Relaxed structures: amorphous Al0.7Zn0.3O0.98N0.25 on GaN

The learned potential PET-MAD made the insulator by melting and quenching. DFT then relaxed each cell, the stacks only partly.

A periodic stack with two interfaces, and hydrogen caps where the channel is cut (Al44Ga120H18N138O67Zn19), relaxed in r2SCAN:
406
Lattice="9.5674 5.5237 0 -9.5674 5.5237 0 0 0 47.9799" pbc="T T T"
Ga 6.407 5.512 0.045
Ga -4.731 8.248 0.05
Ga -1.489 8.316 0.009
Ga 1.626 8.298 0.038
Ga -6.349 5.492 0.054
Ga 4.808 8.224 0.082
N -3.115 1.862 0.615
N -7.974 4.636 0.629
N -1.53 4.636 0.581
N 1.615 4.564 0.642
N -6.316 7.33 0.649
N -3.113 7.348 0.588
N 3.198 7.305 0.648
N 0.012 1.872 0.683
N -4.736 4.561 0.653
N 4.789 4.568 0.663
N 0.057 7.383 0.689
N -1.553 10.138 0.658
Ga -3.169 1.849 2.581
Ga -0.003 1.847 2.593
Ga -7.981 4.613 2.585
Ga -4.772 4.601 2.595
Ga -1.585 4.607 2.552
Ga 1.594 4.596 2.582
Ga 4.78 4.599 2.603
Ga -6.375 7.364 2.596
Ga -3.175 7.36 2.567
Ga 0.006 7.366 2.609
Ga 3.185 7.352 2.6
Ga -1.584 10.129 2.591
N 0 0 3.237
N -4.784 2.762 3.237
N -1.595 2.762 3.237
N 1.595 2.762 3.237
N 4.784 2.762 3.237
N -6.378 5.524 3.237
N -3.189 5.524 3.237
N 0 5.524 3.237
N 3.189 5.524 3.237
N 6.378 5.524 3.237
N -1.595 8.286 3.237
N 1.595 8.286 3.237
Ga 0 0 5.194
Ga -4.784 2.762 5.194
Ga -1.595 2.762 5.194
Ga 1.595 2.762 5.194
Ga 4.784 2.762 5.194
Ga -6.378 5.524 5.194
Ga -3.189 5.524 5.194
Ga 0 5.524 5.194
Ga 3.189 5.524 5.194
Ga 6.378 5.524 5.194
Ga -1.595 8.286 5.194
Ga 1.595 8.286 5.194
N -3.189 1.841 5.835
N 0 1.841 5.835
N 3.189 1.841 5.835
N -7.973 4.603 5.835
N -4.784 4.603 5.835
N -1.595 4.603 5.835
N 1.595 4.603 5.835
N 4.784 4.603 5.835
N 7.973 4.603 5.835
N -3.189 7.365 5.835
N 0 7.365 5.835
N 3.189 7.365 5.835
Ga -3.189 1.841 7.792
Ga 0 1.841 7.792
Ga 3.189 1.841 7.792
Ga -7.973 4.603 7.792
Ga -4.784 4.603 7.792
Ga -1.595 4.603 7.792
Ga 1.595 4.603 7.792
Ga 4.784 4.603 7.792
Ga 7.973 4.603 7.792
Ga -3.189 7.365 7.792
Ga 0 7.365 7.792
Ga 3.189 7.365 7.792
N 0 0 8.432
N -4.784 2.762 8.432
N -1.595 2.762 8.432
N 1.595 2.762 8.432
N 4.784 2.762 8.432
N -6.378 5.524 8.432
N -3.189 5.524 8.432
N 0 5.524 8.432
N 3.189 5.524 8.432
N 6.378 5.524 8.432
N -1.595 8.286 8.432
N 1.595 8.286 8.432
Ga 0 0 10.389
Ga -4.784 2.762 10.389
Ga -1.595 2.762 10.389
Ga 1.595 2.762 10.389
Ga 4.784 2.762 10.389
Ga -6.378 5.524 10.389
Ga -3.189 5.524 10.389
Ga 0 5.524 10.389
Ga 3.189 5.524 10.389
Ga 6.378 5.524 10.389
Ga -1.595 8.286 10.389
Ga 1.595 8.286 10.389
N -3.189 1.841 11.029
N 0 1.841 11.029
N 3.189 1.841 11.029
N -7.973 4.603 11.029
N -4.784 4.603 11.029
N -1.595 4.603 11.029
N 1.595 4.603 11.029
N 4.784 4.603 11.029
N 7.973 4.603 11.029
N -3.189 7.365 11.029
N 0 7.365 11.029
N 3.189 7.365 11.029
H -3.189 1.841 12.049
H 0 1.841 12.049
H 3.189 1.841 12.049
H -7.973 4.603 12.049
H -1.595 4.603 12.049
H 4.784 4.603 12.049
H -3.189 7.365 12.049
H 0 7.365 12.049
H 3.189 7.365 12.049
H -3.189 1.841 16.009
H 0 1.841 16.009
H 3.189 1.841 16.009
H -7.973 4.603 16.009
H -1.595 4.603 16.009
H 4.784 4.603 16.009
H -3.189 7.365 16.009
H 0 7.365 16.009
H 3.189 7.365 16.009
N -3.189 1.841 17.029
N 0 1.841 17.029
N 3.189 1.841 17.029
N -7.973 4.603 17.029
N -4.784 4.603 17.029
N -1.595 4.603 17.029
N 1.595 4.603 17.029
N 4.784 4.603 17.029
N 7.973 4.603 17.029
N -3.189 7.365 17.029
N 0 7.365 17.029
N 3.189 7.365 17.029
Ga 0 0 17.669
Ga -4.784 2.762 17.669
Ga -1.595 2.762 17.669
Ga 1.595 2.762 17.669
Ga 4.784 2.762 17.669
Ga -6.378 5.524 17.669
Ga -3.189 5.524 17.669
Ga 0 5.524 17.669
Ga 3.189 5.524 17.669
Ga 6.378 5.524 17.669
Ga -1.595 8.286 17.669
Ga 1.595 8.286 17.669
N 0 0 19.626
N -4.784 2.762 19.626
N -1.595 2.762 19.626
N 1.595 2.762 19.626
N 4.784 2.762 19.626
N -6.378 5.524 19.626
N -3.189 5.524 19.626
N 0 5.524 19.626
N 3.189 5.524 19.626
N 6.378 5.524 19.626
N -1.595 8.286 19.626
N 1.595 8.286 19.626
Ga -3.189 1.841 20.266
Ga 0 1.841 20.266
Ga 3.189 1.841 20.266
Ga -7.973 4.603 20.266
Ga -4.784 4.603 20.266
Ga -1.595 4.603 20.266
Ga 1.595 4.603 20.266
Ga 4.784 4.603 20.266
Ga 7.973 4.603 20.266
Ga -3.189 7.365 20.266
Ga 0 7.365 20.266
Ga 3.189 7.365 20.266
N -3.189 1.841 22.223
N 0 1.841 22.223
N 3.189 1.841 22.223
N -7.973 4.603 22.223
N -4.784 4.603 22.223
N -1.595 4.603 22.223
N 1.595 4.603 22.223
N 4.784 4.603 22.223
N 7.973 4.603 22.223
N -3.189 7.365 22.223
N 0 7.365 22.223
N 3.189 7.365 22.223
Ga 0 0 22.863
Ga -4.784 2.762 22.863
Ga -1.595 2.762 22.863
Ga 1.595 2.762 22.863
Ga 4.784 2.762 22.863
Ga -6.378 5.524 22.863
Ga -3.189 5.524 22.863
Ga 0 5.524 22.863
Ga 3.189 5.524 22.863
Ga 6.378 5.524 22.863
Ga -1.595 8.286 22.863
Ga 1.595 8.286 22.863
N 0 0 24.82
N -4.784 2.762 24.82
N -1.595 2.762 24.82
N 1.595 2.762 24.82
N 4.784 2.762 24.82
N -6.378 5.524 24.82
N -3.189 5.524 24.82
N 0 5.524 24.82
N 3.189 5.524 24.82
N 6.378 5.524 24.82
N -1.595 8.286 24.82
N 1.595 8.286 24.82
Ga -0.004 1.846 25.438
Ga -4.779 4.613 25.447
Ga -6.372 7.366 25.445
Ga -0.009 7.364 25.441
Ga 1.587 10.127 25.441
Ga -1.601 4.605 25.462
Ga 1.605 4.622 25.482
Ga 4.771 4.606 25.526
Ga 7.955 4.609 25.472
Ga 3.175 7.35 25.479
Ga -3.19 7.354 25.46
Ga 6.373 7.365 25.474
N -3.238 1.877 27.442
N -0.005 1.886 27.407
N 3.168 1.854 27.432
N -8.028 4.635 27.364
N -4.821 4.646 27.386
N -1.62 4.588 27.392
N 7.898 4.643 27.424
N -3.213 7.326 27.382
N -0.066 7.347 27.36
N 3.121 7.332 27.415
N 1.598 4.627 27.486
N 4.724 4.588 27.52
Ga 1.595 2.787 27.923
Ga 4.684 8.336 27.946
Ga -0.045 0.031 28.012
Ga -1.622 2.771 28.035
Ga -6.437 5.524 27.981
Ga -0.051 5.531 28.033
Ga -1.641 8.293 27.982
Ga 1.494 8.293 28.021
Ga -3.212 5.486 28.128
Ga -4.768 8.248 28.071
Ga 6.305 5.558 28.153
Ga 3.15 5.544 28.318
O -0.317 0.243 29.798
O -1.84 8.329 29.814
O 4.242 8.506 29.777
O -1.444 2.865 29.917
O -0.053 5.404 29.879
O -6.541 5.479 29.862
O 5.93 5.95 29.932
O -4.604 7.698 29.852
N 1.26 8.474 29.853
N -2.998 5.399 30.023
N 3.096 5.757 30.292
Al -3.024 7.221 30.536
Al 2.725 9.333 30.485
Al -1.451 4.571 30.588
Zn 1.297 6.665 30.625
Al 4.578 6.914 30.6
Zn -0.344 9.416 30.567
O 2.571 2.741 30.708
Al -5.926 6.887 30.8
Al -0.991 1.439 30.897
Zn -4.165 4.268 31.344
Al 2.995 4.256 31.483
Zn 6.246 4.994 31.78
O 5.272 7.792 31.966
O -5.008 6.014 32.073
O 7.774 5.956 32.076
O 0.089 1.975 32.239
O -2.845 7.607 32.222
O 2.804 9.084 32.165
O 4.562 4.318 32.382
N -1.442 4.522 32.397
O 0.092 9.833 32.394
O 0.67 7.034 32.661
O 1.656 4.494 32.783
Al 0.056 3.579 32.981
Zn -1.321 6.512 32.992
Al 1.3 8.736 32.975
Al -0.193 0.359 33.181
Al -4.039 6.822 33.37
Al 1.71 6.051 33.729
Al 4.988 7.478 33.674
O 3.315 6.808 33.961
Al 4.979 4.09 34.19
Al -2.29 4.265 34.179
O 5.722 5.951 34.163
O -8.186 6.089 34.171
O -5.159 7.857 34.237
O -3.809 3.338 34.486
N -2.696 6.057 34.458
O -0.628 3.572 34.66
O 8.519 6.099 34.75
O 1.358 8.803 34.674
O -2.923 9.253 34.804
Al -7.592 4.785 35.139
Al 7.027 5.397 35.183
Zn 0.239 1.738 35.519
O 3.893 4.492 35.527
O 1.515 5.807 35.458
Zn 3.041 2.686 35.56
Al 3.277 6.11 35.688
Zn -2.425 7.462 35.697
Zn -4.998 3.822 36.392
Zn 0.399 4.427 36.437
N 1.453 2.69 36.6
N -6.637 4.788 36.622
O 4.243 7.182 36.651
O 6.757 5.708 36.939
O -1.759 8.271 37.219
O -3.327 3.304 37.465
Al 5.762 7.12 37.522
N -0.809 5.223 37.738
Al 7.087 4.179 37.894
Zn -0.189 7.048 38.045
Al 1.939 9.86 38.096
Al 1.682 1.924 38.234
Al -2.589 4.788 38.239
O -3.904 5.949 38.284
O -8.668 5.879 38.515
O 5.664 3.771 38.838
N 0.826 8.482 38.928
O -6.303 7.342 39.06
O 5.47 6.714 39.238
O -1.464 10.118 39.238
Zn -0.341 4.141 39.367
Al -5.302 5.87 39.43
N -6.379 4.359 39.517
O 1.142 3.036 39.566
Zn -3.34 7.565 39.647
Al -0.306 0.259 39.865
Al 5.04 5.029 39.892
O -2.179 4.459 39.985
Al -0.675 8.739 40.097
O 3.428 4.691 40.21
Zn 4.18 8.394 40.203
O -1.275 1.631 40.271
Al 2.779 3.12 40.253
Al 1.765 9.139 40.472
Al 6.64 7.052 40.66
N -1.665 7.331 40.733
N -4.34 6.295 40.955
N 0.318 10.098 41.186
O 6.1 5.454 41.297
Al -2.634 5.599 41.292
O -3.994 2.652 41.474
O 2.557 7.946 41.452
O 2.981 2.405 41.837
Al -5.003 7.253 42.367
Zn -1.806 7.916 42.623
O -3.803 8.533 42.789
Al 6.177 4.691 42.868
Zn 1.54 2.607 43.012
Al -4.012 3.5 42.988
N -2.585 4.726 43.039
Al 0.108 10.489 43.022
Al 2.36 8.067 43.144
O 7.895 4.657 43.431
Zn -0.549 5.133 43.363
O 0.414 1.09 43.665
O -5.715 3.385 43.771
O -5.309 6.406 43.812
O 1.059 9.147 43.785
N -0.742 6.996 43.878
O 4.998 5.408 44.01
N 0.722 3.9 44.119
O 1.997 6.735 44.211
O -3.228 2.51 44.263
Al -2.407 4.017 44.918
Al 1.669 5.185 45.081
Al 0.527 7.742 45.069
Al 5.51 6.797 45.175
Al 0.186 2.039 45.26
Zn -1.984 6.768 45.257
Al -4.843 6.381 45.419
Al -6.216 3.61 45.503
Al 4.768 4.328 45.513
Zn 7.914 4.741 45.46
N -3.216 5.466 45.943
O -1.311 3.046 46.004
O 3.203 4.98 46.093
O -4.701 8.129 46.076
O -1.087 8.431 46.148
O -0.33 0.447 46.157
O 1.606 2.429 46.206
O -6.026 5.248 46.188
N 6.164 5.383 46.183
O 0.531 6.023 46.206
O 4.58 7.989 46.196
O 1.816 8.532 46.186
Ga 0.005 0.076 47.931
Ga -1.506 2.797 47.899
Ga -3.145 5.481 47.882
Ga 1.632 2.713 47.962
Ga 3.188 5.453 47.973
Ga 0.09 5.571 47.954

A periodic stack with two interfaces, and hydrogen caps where the channel is cut (Al44Ga120H18N138O67Zn19), relaxed in r2SCAN:
406
Lattice="9.5674 5.5237 0 -9.5674 5.5237 0 0 0 48.5071" pbc="T T T"
Ga -1.568 2.745 0.015
Ga 6.405 5.549 0.034
Ga -4.734 8.31 0.014
Ga -1.53 8.276 0.029
Ga 1.585 2.757 0.097
Ga -3.152 5.516 0.131
Ga -6.363 5.578 0.068
N -3.23 1.885 0.618
N -1.541 4.613 0.647
N 3.171 7.334 0.552
N 0.057 7.354 0.609
N -1.575 10.113 0.635
N 1.638 10.078 0.58
N 0.012 1.779 0.676
N 3.216 1.886 0.681
N -4.774 4.615 0.677
N 1.626 4.613 0.664
N 4.82 4.616 0.678
N -3.139 7.372 0.673
Ga 3.184 7.361 2.547
Ga -0.001 1.828 2.604
Ga -3.199 1.851 2.574
Ga 3.195 1.852 2.613
Ga -4.784 4.598 2.611
Ga -1.58 4.604 2.597
Ga 1.601 4.61 2.598
Ga 4.786 4.607 2.602
Ga 7.974 4.603 2.588
Ga -3.185 7.372 2.611
Ga 0.014 7.362 2.577
Ga 1.596 10.114 2.564
N 0 0 3.237
N -4.784 2.762 3.237
N -1.595 2.762 3.237
N 1.595 2.762 3.237
N 4.784 2.762 3.237
N -6.378 5.524 3.237
N -3.189 5.524 3.237
N 0 5.524 3.237
N 3.189 5.524 3.237
N 6.378 5.524 3.237
N -1.595 8.286 3.237
N 1.595 8.286 3.237
Ga 0 0 5.194
Ga -4.784 2.762 5.194
Ga -1.595 2.762 5.194
Ga 1.595 2.762 5.194
Ga 4.784 2.762 5.194
Ga -6.378 5.524 5.194
Ga -3.189 5.524 5.194
Ga 0 5.524 5.194
Ga 3.189 5.524 5.194
Ga 6.378 5.524 5.194
Ga -1.595 8.286 5.194
Ga 1.595 8.286 5.194
N -3.189 1.841 5.835
N 0 1.841 5.835
N 3.189 1.841 5.835
N -7.973 4.603 5.835
N -4.784 4.603 5.835
N -1.595 4.603 5.835
N 1.595 4.603 5.835
N 4.784 4.603 5.835
N 7.973 4.603 5.835
N -3.189 7.365 5.835
N 0 7.365 5.835
N 3.189 7.365 5.835
Ga -3.189 1.841 7.792
Ga 0 1.841 7.792
Ga 3.189 1.841 7.792
Ga -7.973 4.603 7.792
Ga -4.784 4.603 7.792
Ga -1.595 4.603 7.792
Ga 1.595 4.603 7.792
Ga 4.784 4.603 7.792
Ga 7.973 4.603 7.792
Ga -3.189 7.365 7.792
Ga 0 7.365 7.792
Ga 3.189 7.365 7.792
N 0 0 8.432
N -4.784 2.762 8.432
N -1.595 2.762 8.432
N 1.595 2.762 8.432
N 4.784 2.762 8.432
N -6.378 5.524 8.432
N -3.189 5.524 8.432
N 0 5.524 8.432
N 3.189 5.524 8.432
N 6.378 5.524 8.432
N -1.595 8.286 8.432
N 1.595 8.286 8.432
Ga 0 0 10.389
Ga -4.784 2.762 10.389
Ga -1.595 2.762 10.389
Ga 1.595 2.762 10.389
Ga 4.784 2.762 10.389
Ga -6.378 5.524 10.389
Ga -3.189 5.524 10.389
Ga 0 5.524 10.389
Ga 3.189 5.524 10.389
Ga 6.378 5.524 10.389
Ga -1.595 8.286 10.389
Ga 1.595 8.286 10.389
N -3.189 1.841 11.029
N 0 1.841 11.029
N 3.189 1.841 11.029
N -7.973 4.603 11.029
N -4.784 4.603 11.029
N -1.595 4.603 11.029
N 1.595 4.603 11.029
N 4.784 4.603 11.029
N 7.973 4.603 11.029
N -3.189 7.365 11.029
N 0 7.365 11.029
N 3.189 7.365 11.029
H -3.189 1.841 12.049
H 0 1.841 12.049
H 3.189 1.841 12.049
H -7.973 4.603 12.049
H -1.595 4.603 12.049
H 4.784 4.603 12.049
H -3.189 7.365 12.049
H 0 7.365 12.049
H 3.189 7.365 12.049
H -3.189 1.841 16.009
H 0 1.841 16.009
H 3.189 1.841 16.009
H -7.973 4.603 16.009
H -1.595 4.603 16.009
H 4.784 4.603 16.009
H -3.189 7.365 16.009
H 0 7.365 16.009
H 3.189 7.365 16.009
N -3.189 1.841 17.029
N 0 1.841 17.029
N 3.189 1.841 17.029
N -7.973 4.603 17.029
N -4.784 4.603 17.029
N -1.595 4.603 17.029
N 1.595 4.603 17.029
N 4.784 4.603 17.029
N 7.973 4.603 17.029
N -3.189 7.365 17.029
N 0 7.365 17.029
N 3.189 7.365 17.029
Ga 0 0 17.669
Ga -4.784 2.762 17.669
Ga -1.595 2.762 17.669
Ga 1.595 2.762 17.669
Ga 4.784 2.762 17.669
Ga -6.378 5.524 17.669
Ga -3.189 5.524 17.669
Ga 0 5.524 17.669
Ga 3.189 5.524 17.669
Ga 6.378 5.524 17.669
Ga -1.595 8.286 17.669
Ga 1.595 8.286 17.669
N 0 0 19.626
N -4.784 2.762 19.626
N -1.595 2.762 19.626
N 1.595 2.762 19.626
N 4.784 2.762 19.626
N -6.378 5.524 19.626
N -3.189 5.524 19.626
N 0 5.524 19.626
N 3.189 5.524 19.626
N 6.378 5.524 19.626
N -1.595 8.286 19.626
N 1.595 8.286 19.626
Ga -3.189 1.841 20.266
Ga 0 1.841 20.266
Ga 3.189 1.841 20.266
Ga -7.973 4.603 20.266
Ga -4.784 4.603 20.266
Ga -1.595 4.603 20.266
Ga 1.595 4.603 20.266
Ga 4.784 4.603 20.266
Ga 7.973 4.603 20.266
Ga -3.189 7.365 20.266
Ga 0 7.365 20.266
Ga 3.189 7.365 20.266
N -3.189 1.841 22.223
N 0 1.841 22.223
N 3.189 1.841 22.223
N -7.973 4.603 22.223
N -4.784 4.603 22.223
N -1.595 4.603 22.223
N 1.595 4.603 22.223
N 4.784 4.603 22.223
N 7.973 4.603 22.223
N -3.189 7.365 22.223
N 0 7.365 22.223
N 3.189 7.365 22.223
Ga 0 0 22.863
Ga -4.784 2.762 22.863
Ga -1.595 2.762 22.863
Ga 1.595 2.762 22.863
Ga 4.784 2.762 22.863
Ga -6.378 5.524 22.863
Ga -3.189 5.524 22.863
Ga 0 5.524 22.863
Ga 3.189 5.524 22.863
Ga 6.378 5.524 22.863
Ga -1.595 8.286 22.863
Ga 1.595 8.286 22.863
N 0 0 24.82
N -4.784 2.762 24.82
N -1.595 2.762 24.82
N 1.595 2.762 24.82
N 4.784 2.762 24.82
N -6.378 5.524 24.82
N -3.189 5.524 24.82
N 0 5.524 24.82
N 3.189 5.524 24.82
N 6.378 5.524 24.82
N -1.595 8.286 24.82
N 1.595 8.286 24.82
Ga 4.778 4.605 25.449
Ga 6.374 7.365 25.44
Ga 0.007 1.842 25.458
Ga 3.174 1.844 25.471
Ga -4.787 4.612 25.453
Ga -1.6 4.6 25.452
Ga 1.588 4.598 25.482
Ga -3.191 7.376 25.468
Ga 0.003 7.37 25.495
Ga 3.189 7.373 25.471
Ga -1.603 10.12 25.493
Ga 1.604 10.115 25.469
N 0.002 1.821 27.404
N -3.213 1.86 27.352
N 3.112 1.857 27.416
N -4.803 4.649 27.39
N -1.631 4.584 27.404
N 4.725 4.607 27.369
N -3.224 7.4 27.416
N 3.201 7.399 27.445
N 1.617 10.078 27.426
N 1.55 4.613 27.451
N 7.95 4.589 27.463
N 0.01 7.365 27.46
Ga -1.614 2.722 27.973
Ga -4.761 2.814 28.02
Ga 4.72 2.774 27.982
Ga -3.205 5.557 27.999
Ga 3.154 5.558 28.016
Ga 0.01 10.999 27.978
Ga -0.059 5.519 28.058
Ga 6.328 5.538 28.082
Ga -6.39 5.556 28.08
Ga 1.604 8.253 28.129
Ga 1.536 2.788 28.164
Ga -1.616 8.28 28.18
O -1.607 2.216 29.799
O 4.274 3.015 29.808
O -9.179 5.473 29.826
O -4.403 3.181 29.854
O -0.384 5.34 29.892
O 3.031 5.619 29.904
O -3.226 5.666 29.881
N 5.898 5.734 29.853
O -1.554 7.927 29.933
N -6.308 5.624 30.017
N 1.329 2.733 30.139
O 1.859 8.319 30.088
Al 4.552 4.689 30.397
Al -0.103 1.535 30.514
Al 6.289 7.38 30.468
Al -7.802 4.561 30.604
Al -4.65 4.873 30.593
Al -1.728 6.37 30.645
Al 3.046 1.967 30.659
Al 0.548 4.298 31.028
Al 2.379 6.802 31.129
O 1.259 5.672 31.963
O -0.561 1.029 32.125
O 4.534 4.664 32.113
O -0.623 3.64 32.164
O 3.668 7.317 32.227
N -3.329 2.03 32.295
O -7.922 4.762 32.321
O 3.308 2.069 32.362
N -4.625 4.889 32.436
O -1.842 6.129 32.384
Al -1.582 2.31 32.857
Al -4.789 3.117 32.86
Al 5.086 6.135 32.866
Zn -6.318 5.827 33.223
Al -9.205 5.548 33.252
Zn -0.224 5.391 33.444
Al -3.25 5.769 33.416
Zn 3.888 3.593 33.53
O -0.808 10.123 34.101
O 1.318 1.064 34.279
O -3.71 7.228 34.389
O -1.665 2.029 34.587
N 5.271 5.649 34.594
O 4.398 8.491 34.554
O 0.255 3.931 34.798
Zn 7.178 5.584 34.881
N -2.683 4.875 35.042
O -0.876 7.22 35.15
Al 1.46 2.598 35.167
O -5.903 5.831 35.257
N 3.245 3.296 35.358
Al -1.405 3.555 35.434
Al -0.681 8.948 35.413
Al 4.577 7.035 35.498
Al -5.098 7.374 35.527
Zn -4.573 4.401 35.718
Al -2.389 6.604 35.812
Zn -7.703 5.461 36.126
O 0.941 9.175 36.073
O 2.942 6.605 36.184
O -2.049 9.614 36.344
Al 3.007 4.779 36.613
O 1.239 1.792 36.781
O -3.968 7.182 36.911
Al 2.08 8.088 36.891
O 5.425 7.493 36.959
O -6.333 3.909 37.111
O -1.135 3.277 37.158
Zn 5.924 4.102 37.189
O 1.385 4.545 37.285
O -1.742 6.288 37.583
Zn 0.098 5.938 37.675
Al 0.522 3.042 37.798
N 4.357 4.788 38.026
Zn -2.662 2.799 38.133
O -3.831 4.499 38.318
Al -3.347 6.203 38.3
O 1.354 7.295 38.338
Al 4.874 6.615 38.386
Al -5.506 4.025 38.635
O 6.435 6.75 39.196
O 3.816 7.865 39.227
O 0.442 3.202 39.471
O -6.162 5.206 39.716
Al 3.967 4.205 39.832
O -3.902 6.984 39.772
Al 2.264 7.116 39.885
O 3.067 5.609 40.373
O 3.138 2.733 40.518
O 5.593 4.083 40.677
Zn 6.16 5.926 40.837
Al -5.617 6.577 40.772
Al 1.29 3.238 40.941
Al -3.213 8.038 41.053
Zn 2.36 9.642 41.213
N 1.466 7.975 41.39
O -1.662 8.086 41.807
O 0.996 4.746 41.93
O 0.693 2.036 42.003
O -6.402 5.564 42.088
O 5.659 7.138 42.14
O -4.251 7.057 42.194
Zn 2.163 6.463 42.621
Al -0.069 8.011 42.623
Zn -2.706 2.918 42.937
O -2.086 4.755 42.972
Al -0.21 4.925 43.204
Al -3.313 6.043 43.375
Zn 4.261 3.113 43.565
Al 1.027 2.136 43.659
Al 5.128 6.408 43.697
Al -6.32 5.732 43.789
N 0.283 6.538 43.913
Zn -2.33 9.328 43.935
N 2.844 1.976 44.118
N 5.41 4.565 44.099
N 3.369 6.891 44.182
N -0.424 9.095 44.181
O 0.232 3.622 44.346
O -4.653 5.271 44.337
O 6.566 7.247 44.441
O 0.153 0.877 44.472
O -2.759 7.277 44.453
O -7.219 4.403 44.642
Al 0.598 10.349 45.036
Al 3.008 8.324 45.324
Zn 1.995 5.855 45.388
Al -0.195 7.621 45.37
Zn -1.369 0.953 45.791
Zn 3.189 2.204 46.037
Al 5.053 4.622 45.992
Zn -3.302 2.629 46.091
Al 0.039 3.626 46.099
Al -4.829 4.963 46.109
Al -3.088 7.336 46.15
O 1.48 7.954 46.353
N -5.101 3.185 46.498
O 3.462 5.25 46.617
O 0.266 5.339 46.599
N -4.52 8.392 46.624
N -1.472 2.755 46.655
O 6.362 5.614 46.689
O -1.463 7.815 46.691
O -0.054 10.626 46.674
O 1.473 2.81 46.772
O -3.344 5.671 46.757
O -6.175 5.852 46.761
Ga -4.858 2.806 48.427
Ga 1.601 8.247 48.359
Ga 0.056 5.517 48.465
Ga 3.23 5.462 48.465
Ga 0.034 11.001 48.461
